Relaxed structures from a DFT study of atomic H adsorbed on Si-terminated C54-TiSi2(111) precovered with 18.4 Si per nm²

They can include metastable forms and reference structures, such as a clean host or a free molecule. Learned potentials proposed many of the starting structures, and made any amorphous part.

A slab (HSi73Ti24), relaxed in rev-vdW-DF2 with the first 30 atoms held:
98
Lattice="11.8869 0 0 -3.2621 11.4608 0 0 0 25" pbc="T T F"
Si 0.07 2.651 6
Si 6.014 2.651 6
Si 2.945 6.471 6
Si 8.889 6.471 6
Si -0.123 10.292 6
Si 5.82 10.292 6
Si 3.042 1.896 6.934
Si 8.986 1.896 6.934
Si -0.026 5.716 6.934
Si 5.917 5.716 6.934
Si 2.849 9.536 6.934
Si 8.792 9.536 6.934
Ti 5.072 0.384 7.256
Ti 11.016 0.384 7.256
Ti 2.004 4.204 7.256
Ti 7.947 4.204 7.256
Ti -1.065 8.024 7.256
Ti 4.879 8.024 7.256
Ti -0.968 3.448 8.19
Ti 4.975 3.448 8.19
Ti 1.907 7.269 8.19
Ti 7.85 7.269 8.19
Ti -1.162 11.089 8.19
Ti 4.782 11.089 8.19
Si 1.062 1.936 8.512
Si 7.005 1.936 8.512
Si 3.937 5.757 8.512
Si 9.88 5.757 8.512
Si 0.868 9.577 8.512
Si 6.812 9.577 8.512
Si 4.006 1.224 9.398
Si 9.968 1.203 9.427
Si 0.907 5.007 9.444
Si 6.882 5.008 9.439
Si -2.136 8.845 9.423
Si 3.828 8.826 9.406
Si 2.695 11.078 9.597
Si 8.858 3.447 9.737
Si 2.91 3.474 9.746
Si -0.174 7.258 9.676
Si 8.664 11.095 9.726
Si 5.79 7.27 9.752
Si 2.898 6.471 10.636
Si 8.794 6.49 10.62
Si -0.259 10.309 10.622
Si 5.755 10.322 10.648
Si 5.908 2.64 10.706
Si -0.026 2.708 10.712
Ti 1.786 8.78 10.911
Ti 7.978 1.13 11.027
Ti 2.026 1.18 10.99
Ti 7.751 8.797 10.984
Ti -1.062 5.022 11.128
Ti 4.922 4.981 11.053
Ti 4.936 0.343 11.755
Ti -1.157 8.059 11.928
Si 3.659 10.313 11.943
Ti 10.904 0.379 12.02
Ti 7.823 4.127 12.003
Ti 1.84 4.188 12.015
Si 0.914 6.553 12.059
Ti 4.693 8.019 12.063
Si 9.877 2.716 12.195
Si 6.898 6.613 12.233
Si -2.23 10.358 12.176
Si 3.966 2.72 12.275
Si 0.722 9.772 12.998
Si 0.966 1.891 13.111
Si 3.636 5.771 13.106
Si 6.615 9.642 13.085
Si 6.681 1.558 13.15
Si 9.449 5.862 13.21
Si 2.419 8.098 13.33
Si 8.691 8.225 13.347
Si 2.985 0.606 13.362
Si 8.789 0.414 13.526
Si 5.793 4.835 13.523
Si -0.177 5.159 13.752
Si 2.281 11.115 14.327
Si 4.369 9.854 14.375
Si 8.68 11.146 14.518
Si 10.498 1.681 14.635
Si 8.918 3.563 14.589
Si -0.744 8.575 14.6
Si 4.204 2.631 14.733
Si 6.652 6.753 14.723
Si 6.607 3.09 14.874
Si 0.728 3.347 14.888
Si 0.958 6.982 14.873
Si 4.428 7.541 14.942
Si 2.808 4.495 14.998
Si 7.676 9.05 15.346
Si -0.946 10.9 15.273
Si 8.751 5.748 15.528
Si 4.249 0.646 16.158
Si 9.58 7.822 16.218
Si 2.746 6.443 16.364
H -1.907 8.075 17.645

A slab (HSi73Ti24), relaxed in rev-vdW-DF2 with the first 30 atoms held:
98
Lattice="11.8869 0 0 -3.2621 11.4608 0 0 0 25" pbc="T T F"
Si 0.07 2.651 6
Si 6.014 2.651 6
Si 2.945 6.471 6
Si 8.889 6.471 6
Si -0.123 10.292 6
Si 5.82 10.292 6
Si 3.042 1.896 6.934
Si 8.986 1.896 6.934
Si -0.026 5.716 6.934
Si 5.917 5.716 6.934
Si 2.849 9.536 6.934
Si 8.792 9.536 6.934
Ti 5.072 0.384 7.256
Ti 11.016 0.384 7.256
Ti 2.004 4.204 7.256
Ti 7.947 4.204 7.256
Ti -1.065 8.024 7.256
Ti 4.879 8.024 7.256
Ti -0.968 3.448 8.19
Ti 4.975 3.448 8.19
Ti 1.907 7.269 8.19
Ti 7.85 7.269 8.19
Ti -1.162 11.089 8.19
Ti 4.782 11.089 8.19
Si 1.062 1.936 8.512
Si 7.005 1.936 8.512
Si 3.937 5.757 8.512
Si 9.88 5.757 8.512
Si 0.868 9.577 8.512
Si 6.812 9.577 8.512
Si 4.001 1.227 9.401
Si 9.99 1.207 9.412
Si 0.935 5.003 9.442
Si 6.879 5.014 9.447
Si -2.148 8.826 9.449
Si 3.803 8.842 9.418
Si 2.694 11.101 9.612
Si 2.917 3.475 9.741
Si 8.858 3.457 9.745
Si -0.161 7.255 9.661
Si 8.687 11.077 9.7
Si 5.793 7.298 9.778
Si 2.921 6.527 10.598
Si 8.772 6.488 10.649
Si 5.747 10.317 10.64
Si 5.917 2.649 10.663
Si -0.05 2.665 10.709
Si -0.247 10.317 10.661
Ti 2.036 1.181 11.022
Ti 8.025 1.152 10.981
Ti 1.779 8.82 10.989
Ti -1.059 5.004 11.053
Ti 4.923 5.007 11.077
Ti 7.735 8.804 11.121
Ti 4.951 0.384 11.785
Ti 10.909 0.323 11.868
Ti -1.12 8.016 11.892
Ti 1.82 4.138 12.001
Ti 7.744 4.103 12.024
Si 0.957 6.527 12.042
Si 3.668 10.367 11.963
Ti 4.681 8.066 12.081
Si 3.998 2.767 12.203
Si -2.226 10.303 12.172
Si 9.927 2.735 12.257
Si 6.813 6.556 12.352
Si 6.799 1.633 13.061
Si 9.475 5.735 13.107
Si 3.502 5.825 13.055
Si 0.807 1.756 13.151
Si 0.679 9.906 13.205
Si 6.683 9.749 13.325
Si 8.733 7.986 13.387
Si 2.322 8.103 13.435
Si 8.973 0.628 13.518
Si 3.011 0.794 13.476
Si 5.527 4.612 13.593
Si -0.196 5.106 13.643
Si 4.426 9.919 14.332
Si 2.407 11.254 14.33
Si -2.694 11.156 14.414
Si -0.984 8.573 14.618
Si 10.067 2.54 14.705
Si 4.117 2.611 14.69
Si 6.85 3.114 14.839
Si 6.332 6.54 14.831
Si 0.726 6.963 14.835
Si 0.56 3.282 14.87
Si 2.681 4.45 14.949
Si 8.75 4.5 15.037
Si 4.268 7.664 15.024
Si -0.499 10.803 15.429
Si 7.55 9.876 15.532
Si 8.729 7.891 15.748
Si 5.616 1.457 16.159
Si 2.556 6.41 16.313
H 6.741 10.572 16.592
Si 7.732 5.914 16.666

A slab (HSi73Ti24), relaxed in rev-vdW-DF2 with the first 30 atoms held:
98
Lattice="11.8869 0 0 -3.2621 11.4608 0 0 0 25" pbc="T T F"
Si 0.07 2.651 6
Si 6.014 2.651 6
Si 2.945 6.471 6
Si 8.889 6.471 6
Si -0.123 10.292 6
Si 5.82 10.292 6
Si 3.042 1.896 6.934
Si 8.986 1.896 6.934
Si -0.026 5.716 6.934
Si 5.917 5.716 6.934
Si 2.849 9.536 6.934
Si 8.792 9.536 6.934
Ti 5.072 0.384 7.256
Ti 11.016 0.384 7.256
Ti 2.004 4.204 7.256
Ti 7.947 4.204 7.256
Ti -1.065 8.024 7.256
Ti 4.879 8.024 7.256
Ti -0.968 3.448 8.19
Ti 4.975 3.448 8.19
Ti 1.907 7.269 8.19
Ti 7.85 7.269 8.19
Ti -1.162 11.089 8.19
Ti 4.782 11.089 8.19
Si 1.062 1.936 8.512
Si 7.005 1.936 8.512
Si 3.937 5.757 8.512
Si 9.88 5.757 8.512
Si 0.868 9.577 8.512
Si 6.812 9.577 8.512
Si 4.021 1.23 9.407
Si 9.977 1.202 9.428
Si 0.91 4.999 9.443
Si -2.138 8.834 9.426
Si 3.832 8.824 9.411
Si 6.883 5.003 9.459
Si 2.695 11.078 9.604
Si -0.17 7.257 9.667
Si 8.676 11.082 9.709
Si 2.915 3.477 9.75
Si 8.865 3.45 9.764
Si 5.804 7.27 9.774
Si 2.894 6.481 10.615
Si -0.249 10.318 10.598
Si 5.754 10.311 10.638
Si 5.883 2.64 10.745
Si -0.079 2.687 10.742
Si 8.796 6.475 10.661
Ti 1.792 8.784 10.903
Ti 7.994 1.136 11.027
Ti 2.011 1.198 10.962
Ti 7.775 8.788 11.034
Ti -1.059 5.02 11.117
Ti 4.913 4.999 11.078
Ti 4.939 0.345 11.785
Ti 10.903 0.34 11.94
Ti -1.138 8.088 11.899
Si 3.666 10.322 11.939
Ti 7.771 4.144 12.026
Ti 1.818 4.183 12.004
Si 0.904 6.553 12.043
Ti 4.678 8.033 12.053
Si -2.218 10.378 12.163
Si 9.884 2.738 12.31
Si 6.92 6.674 12.309
Si 3.942 2.712 12.368
Si 0.745 9.732 12.999
Si 6.728 1.582 13.14
Si 0.91 1.88 13.077
Si 3.564 5.791 13.089
Si 6.657 9.64 13.134
Si 2.861 0.456 13.198
Si 9.466 5.727 13.253
Si 2.412 8.065 13.342
Si 8.762 8.122 13.448
Si 8.855 0.523 13.533
Si 5.763 4.998 13.559
Si -0.181 5.174 13.762
Si 2.32 11.117 14.275
Si 4.427 9.936 14.363
Si 8.475 11.445 14.549
Si -0.837 8.686 14.621
Si 10.248 2.135 14.715
Si 6.721 3.211 14.74
Si 4.334 2.83 14.807
Si 0.761 3.355 14.849
Si 0.843 7.049 14.868
Si 2.801 4.582 15.048
Si 6.513 6.771 15.02
Si 4.343 7.675 15.001
Si 8.828 4.197 15.113
Si 7.551 9.274 15.326
Si -1.132 11.026 15.254
Si 9.125 7.559 15.834
Si 4.131 0.698 15.861
Si 2.636 6.55 16.374
Si 7.875 5.741 16.715
H 4.607 0.704 17.288

A slab (HSi73Ti24), relaxed in rev-vdW-DF2 with the first 30 atoms held:
98
Lattice="11.8869 0 0 -3.2621 11.4608 0 0 0 25" pbc="T T F"
Si 0.07 2.651 6
Si 6.014 2.651 6
Si 2.945 6.471 6
Si 8.889 6.471 6
Si -0.123 10.292 6
Si 5.82 10.292 6
Si 3.042 1.896 6.934
Si 8.986 1.896 6.934
Si -0.026 5.716 6.934
Si 5.917 5.716 6.934
Si 2.849 9.536 6.934
Si 8.792 9.536 6.934
Ti 5.072 0.384 7.256
Ti 11.016 0.384 7.256
Ti 2.004 4.204 7.256
Ti 7.947 4.204 7.256
Ti -1.065 8.024 7.256
Ti 4.879 8.024 7.256
Ti -0.968 3.448 8.19
Ti 4.975 3.448 8.19
Ti 1.907 7.269 8.19
Ti 7.85 7.269 8.19
Ti -1.162 11.089 8.19
Ti 4.782 11.089 8.19
Si 1.062 1.936 8.512
Si 7.005 1.936 8.512
Si 3.937 5.757 8.512
Si 9.88 5.757 8.512
Si 0.868 9.577 8.512
Si 6.812 9.577 8.512
Si 4.001 1.223 9.404
Si 9.986 1.208 9.415
Si 0.94 5.011 9.439
Si 6.874 5.018 9.439
Si -2.141 8.834 9.44
Si 3.801 8.853 9.415
Si 2.705 11.102 9.63
Si 2.909 3.47 9.726
Si 8.853 3.459 9.746
Si -0.163 7.264 9.66
Si 8.685 11.075 9.696
Si 5.785 7.307 9.78
Si 8.787 6.495 10.617
Si 2.913 6.551 10.581
Si 5.914 2.647 10.667
Si -0.059 2.663 10.693
Si -0.229 10.317 10.681
Si 5.758 10.316 10.661
Ti 2.03 1.18 11.019
Ti 8.022 1.154 10.991
Ti -1.06 5.008 11.043
Ti 4.9 4.994 11.042
Ti 1.797 8.834 11.035
Ti 7.751 8.795 11.106
Ti 4.964 0.383 11.801
Ti 10.93 0.347 11.877
Ti -1.148 8.011 11.889
Ti 1.788 4.129 11.974
Ti 7.726 4.114 12.028
Si 3.7 10.368 12.009
Si 0.941 6.537 12.052
Ti 4.712 8.061 12.133
Si -2.227 10.306 12.143
Si 3.966 2.758 12.18
Si 9.925 2.765 12.248
Si 6.826 6.55 12.277
Si 3.451 5.797 12.982
Si 6.809 1.652 13.07
Si 9.464 5.739 13.075
Si 0.834 1.774 13.156
Si 6.812 9.77 13.326
Si 0.795 9.915 13.297
Si 8.696 7.97 13.39
Si 8.986 0.66 13.513
Si 3.008 0.766 13.466
Si 2.374 8.027 13.483
Si 5.479 4.603 13.563
Si -0.214 5.075 13.631
Si 4.559 10.088 14.393
Si -2.9 11.181 14.378
Si 2.459 11.309 14.392
Si 6.079 6.64 14.615
Si -0.951 8.618 14.553
Si 10.138 2.512 14.694
Si 4.091 2.628 14.667
Si 0.67 6.945 14.824
Si 6.793 3.13 14.851
Si 0.604 3.29 14.891
Si 8.759 4.434 14.933
Si 2.712 4.511 14.925
Si 4.175 7.89 15.136
Si -0.673 10.878 15.4
Si 8.782 8.293 15.721
Si 7.301 10.162 15.715
Si 5.539 1.516 16.209
Si 7.824 6.211 16.173
Si 2.501 6.447 16.329
H 7.305 5.846 17.535

A slab (HSi73Ti24), relaxed in rev-vdW-DF2 with the first 30 atoms held:
98
Lattice="11.8869 0 0 -3.2621 11.4608 0 0 0 25" pbc="T T F"
Si 0.07 2.651 6
Si 6.014 2.651 6
Si 2.945 6.471 6
Si 8.889 6.471 6
Si -0.123 10.292 6
Si 5.82 10.292 6
Si 3.042 1.896 6.934
Si 8.986 1.896 6.934
Si -0.026 5.716 6.934
Si 5.917 5.716 6.934
Si 2.849 9.536 6.934
Si 8.792 9.536 6.934
Ti 5.072 0.384 7.256
Ti 11.016 0.384 7.256
Ti 2.004 4.204 7.256
Ti 7.947 4.204 7.256
Ti -1.065 8.024 7.256
Ti 4.879 8.024 7.256
Ti -0.968 3.448 8.19
Ti 4.975 3.448 8.19
Ti 1.907 7.269 8.19
Ti 7.85 7.269 8.19
Ti -1.162 11.089 8.19
Ti 4.782 11.089 8.19
Si 1.062 1.936 8.512
Si 7.005 1.936 8.512
Si 3.937 5.757 8.512
Si 9.88 5.757 8.512
Si 0.868 9.577 8.512
Si 6.812 9.577 8.512
Si 3.995 1.215 9.406
Si 9.956 1.208 9.421
Si 0.901 5.022 9.442
Si 6.889 5.011 9.443
Si -2.128 8.843 9.431
Si 3.821 8.84 9.411
Si 2.89 3.478 9.706
Si 8.869 3.465 9.727
Si -0.166 7.273 9.699
Si 5.794 7.256 9.706
Si 2.683 11.115 9.655
Si 8.668 11.089 9.709
Si 2.894 6.476 10.604
Si 8.796 6.48 10.635
Si -0.251 10.29 10.643
Si 5.75 10.328 10.616
Si -0.022 2.719 10.684
Si 5.971 2.687 10.69
Ti 1.798 8.781 10.947
Ti 1.994 1.133 10.993
Ti 7.729 8.796 10.973
Ti 7.991 1.138 11.073
Ti -1.04 5.037 11.142
Ti 4.922 4.996 11.079
Ti 10.882 0.349 11.941
Ti 4.729 8.02 11.908
Si 3.676 10.317 11.908
Ti 4.951 0.403 11.96
Si 3.904 2.738 12.035
Ti 1.871 4.182 11.984
Ti 7.855 4.161 11.99
Ti -1.112 8.032 11.953
Si 9.868 2.694 12.137
Si 0.968 6.56 12.092
Si 6.907 6.608 12.325
Si -2.207 10.339 12.264
Si 0.867 1.9 13.049
Si 6.587 9.581 13.139
Si 0.795 9.729 13.084
Si 3.618 5.81 13.165
Si 8.594 8.207 13.226
Si 6.853 1.497 13.315
Si 9.486 5.796 13.302
Si 2.593 8.065 13.327
Si 2.804 0.426 13.403
Si 8.9 0.319 13.579
Si 5.806 4.797 13.568
Si -0.083 5.089 13.764
Si 4.432 9.322 14.343
Si 4.514 1.916 14.433
Si 9.061 3.577 14.447
Si 2.568 10.925 14.432
Si 2.945 3.7 14.478
Si 10.685 1.552 14.59
Si -2.928 11.067 14.66
Si 1.192 6.839 14.836
Si 6.736 6.576 14.92
Si 0.674 3.226 14.976
Si 6.76 3.157 14.958
Si -0.209 8.722 15.008
Si 9.678 7.575 15.261
Si 7.747 9.049 15.363
Si -0.664 11.006 15.641
Si 3.199 5.807 15.651
Si 8.736 5.519 15.938
Si 4.821 7.518 15.929
Si 4.782 0.497 16.378
H 4.997 7.948 17.358
